Mn2Mo (C2/m)

Mn2Mo was derived from Ti2Mo (C2/m; itself a constructed crystal) by replacing Ti by Mn.

The geometry is from r2SCAN (our DFT code, 500 eV cutoff) under symmetry constraints. Values from PBEsol (our DFT code) and the machine-learned potential SevenNet-l3i5 follow a separate relaxation.

Computing times, on virtual CPUs of a shared AMD EPYC server
Method | k-points | One run
r2SCAN (our DFT code) | 10×10×9 | 2.2 min on 2 CPUs
r2SCAN (VASP) | 10×10×9 | not given
PBEsol (our DFT code) | 10×10×9 | 2.5 min on 1 CPU
r2SCAN (our DFT code, second run) | 10×10×9 | 91 s on 2 CPUs
SevenNet-l3i5 | n/a | 1 s on 1 CPU
One run is the wall time to compute the 6-atom cell from scratch, at fixed geometry with those k-points, plus any analysis of its bands, orbitals and charges, which differs between methods.

r2SCAN tends to overstate a metal's moments. The formation energy's elemental references include antiferromagnetic fcc Mn. The density of states is a broadened average over interpolated bands, and can be 20% or more from the value at the Fermi level itself. The spins were started parallel, and another order may lie lower.

Property | r2SCAN | PBEsol | SevenNet-l3i5
Formation energy (eV/atom) | n/a | 0.130 | 0.054
Spin moment per atom (μB) | n/a | 0.77 | n/a
Volume per atom (Å³) | n/a | 12.35 | 12.59
Bulk modulus (GPa) | n/a | 251 | 169
Density of states at E_F (states/eV per atom) | n/a | 1.45 | n/a
Shear modulus (GPa) | n/a | 71 | 50
Debye temperature from elasticity (K) | n/a | 403 | 340
Highest phonon at Γ (cm⁻¹) | n/a | 286 | 271

The hybrid HSE06 in our DFT code has no result, as its electronic state failed the program's own checks.

At 0 K, PBEsol finds no imaginary vibration at the zone centre. In r2SCAN it is unstable against its elements.

data_Mn2Mo
_symmetry_space_group_name_H-M 'C2/m'
_symmetry_Int_Tables_number 12
_cell_length_a 8.923
_cell_length_b 4.346
_cell_length_c 5.256
_cell_angle_alpha 90
_cell_angle_beta 123.3
_cell_angle_gamma 90
loop_
_atom_site_label
_atom_site_fract_x
_atom_site_fract_y
_atom_site_fract_z
Mn1 0.0065 0 0.7578
Mn2 0.6696 0 0.2298
Mo1 0.3323 0 0.2628